Relaxed structures: C2/m BiSe2(10-1) on P-3m1 ThCu2P2(0001)

1 cell of BiSe2(10-1) on 4 of ThCu2P2(0001), with [010] along [11-20]; the film is strained by +2.9% and −4.0% in the plane and +0.7% along its normal. The learned potential PET-MAD placed the film on the substrate, for up to three pairs of terminations. DFT then relaxed up to 6 Å on each side of the interface, with the rest of the substrate held and the rest of the film rigid, and the same atoms of each slab alone.

The interface (16 Bi, 32 Cu, 32 P, 32 Se and 16 Th atoms), relaxed in r2SCAN+rVV10:
128
Lattice="3.9978 0 0 0 13.8489 0 0 0 64" pbc="T T F"
Cu 1.995 1.153 7.476
Cu 3.994 4.615 7.476
Cu 1.995 8.077 7.476
Cu 3.994 11.539 7.476
P 3.994 2.308 7.696
P 1.995 5.77 7.696
P 3.994 9.232 7.696
P 1.995 12.694 7.696
Th 3.993 0 9.483
Th 1.994 3.462 9.483
Th 3.993 6.924 9.483
Th 1.994 10.386 9.483
P 1.997 1.154 11.21
P 3.996 4.616 11.21
P 1.997 8.079 11.21
P 3.996 11.541 11.21
Cu 0 2.308 11.85
Cu 1.999 5.77 11.85
Cu 0 9.233 11.85
Cu 1.999 12.695 11.85
Cu 1.999 1.154 13.609
Cu 0 4.616 13.609
Cu 1.999 8.079 13.609
Cu 0 11.541 13.609
P 0 2.308 14.225
P 1.999 5.77 14.225
P 0 9.233 14.225
P 1.999 12.695 14.225
Th 0 0 15.967
Th 1.999 3.462 15.967
Th 0 6.925 15.967
Th 1.999 10.387 15.967
P 1.999 1.154 17.709
P 0 4.616 17.709
P 1.999 8.079 17.709
P 0 11.541 17.709
Cu 0 2.308 18.325
Cu 1.999 5.77 18.325
Cu 0 9.233 18.325
Cu 1.999 12.695 18.325
Cu 1.999 1.154 20.084
Cu 0 4.616 20.084
Cu 1.999 8.079 20.084
Cu 0 11.541 20.084
P 0 2.308 20.7
P 1.999 5.77 20.7
P 0 9.233 20.7
P 1.999 12.695 20.7
Th 0 0 22.442
Th 1.999 3.462 22.442
Th 0 6.925 22.442
Th 1.999 10.387 22.442
P 1.999 1.154 24.184
P 0 4.616 24.184
P 1.999 8.079 24.184
P 0 11.541 24.184
Cu 0 2.308 24.8
Cu 1.999 5.77 24.8
Cu 0 9.233 24.8
Cu 1.999 12.695 24.8
Cu 2.006 1.249 26.555
Cu 0.007 4.739 26.555
Cu 2.007 8.216 26.571
Cu 0.007 11.659 26.569
P 0.006 2.412 27.151
P 2.006 5.889 27.166
P 0.008 9.37 27.184
P 2.006 12.788 27.18
Th 0.006 0.118 28.937
Th 2.004 3.529 28.903
Th 0.006 7.059 28.882
Th 2.008 10.504 28.974
P 0.003 4.721 30.613
P 2.004 1.257 30.671
P 0.007 11.664 30.721
P 2.006 8.173 30.751
Cu 1.994 5.852 30.976
Cu 2.006 12.812 31.071
Cu 0.005 2.402 31.155
Cu 0.017 9.394 31.312
Bi 3.845 7.002 33.244
Se 3.993 2.782 33.529
Se 0.048 9.526 33.829
Se 3.992 12.915 34.225
Bi 1.989 1.258 34.743
Se 1.851 6.809 35.272
Se 2.023 4.607 36.117
Se 0 12.291 36.533
Bi 2.004 10.06 36.73
Se 3.991 1.989 37.216
Se 3.989 8.152 37.75
Bi 0.025 4.586 38.241
Bi 2.003 0.809 38.996
Se 1.999 10.988 39.372
Se 2.002 3.365 39.985
Bi 0.002 9.087 40.308
Se 1.996 6.858 40.43
Se 0 0.721 41.139
Se 0.006 12.393 42.029
Se 2.011 6.24 42.736
Bi 0.007 4.02 42.86
Se 2.002 9.743 43.184
Se 2.007 2.116 43.8
Bi 2.006 12.302 44.17
Bi 0.004 8.643 45.04
Se 0.001 4.974 45.416
Se 0.003 11.199 46.029
Bi 2.001 3.072 46.352
Se 3.995 0.844 46.474
Se 1.999 8.556 47.183
Se 2.005 6.378 48.072
Se 0.012 0.225 48.779
Bi 2.006 11.855 48.904
Se 0.003 3.728 49.228
Se 0.008 9.95 49.844
Bi 0.007 6.287 50.214
Bi 2.003 2.629 51.084
Se 2.007 12.793 51.452
Se 1.968 5.166 52.051
Se 2.027 8.644 52.515
Bi 0.017 10.856 52.465
Se 0.031 2.556 53.268
Se 3.659 0.328 54.026
Se 1.982 7.82 54.737
Bi 3.934 5.556 54.778
Se 2.182 11.373 55.276
Bi 1.7 13.763 55.935
Se 1.948 4.747 56.473

The strained slab of C2/m BiSe2(10-1) alone (16 Bi and 32 Se atoms), relaxed in r2SCAN+rVV10:
48
Lattice="3.9978 0 0 0 13.8489 0 0 0 38.4" pbc="T T F"
Se 3.948 2.2 7.316
Bi 3.703 7.096 7.906
Se 0.234 9.478 8.479
Bi 1.938 1.406 9.013
Se 3.972 13.017 9.05
Se 1.668 6.683 9.832
Se 2.058 4.446 10.569
Bi 2.013 10.02 11.333
Se 0.018 12.214 11.283
Se 3.978 1.86 11.769
Se 3.992 8.065 12.318
Bi 0.053 4.391 12.786
Bi 2.007 0.711 13.572
Se 2.003 10.89 13.948
Se 2.006 3.267 14.562
Bi 0.006 8.989 14.885
Se 2.001 6.76 15.006
Se 0.004 0.623 15.716
Se 0.01 12.295 16.605
Se 2.015 6.142 17.312
Bi 0.011 3.923 17.437
Se 2.006 9.645 17.76
Se 2.011 2.018 18.376
Bi 2.01 12.204 18.746
Bi 0.008 8.545 19.616
Se 0.004 4.876 19.992
Se 0.007 11.101 20.606
Bi 2.005 2.974 20.929
Se 0.002 0.746 21.05
Se 2.003 8.458 21.76
Se 2.009 6.28 22.649
Se 0.016 0.127 23.356
Bi 2.01 11.757 23.481
Se 0.007 3.631 23.804
Se 0.012 9.853 24.42
Bi 0.011 6.189 24.79
Bi 2.007 2.531 25.66
Se 2.011 12.695 26.028
Se 1.972 5.068 26.628
Bi 0.021 10.758 27.042
Se 2.031 8.546 27.091
Se 0.035 2.458 27.844
Se 3.663 0.23 28.602
Se 1.986 7.722 29.313
Bi 3.938 5.459 29.355
Se 2.186 11.275 29.853
Bi 1.704 13.665 30.512
Se 1.952 4.649 31.05
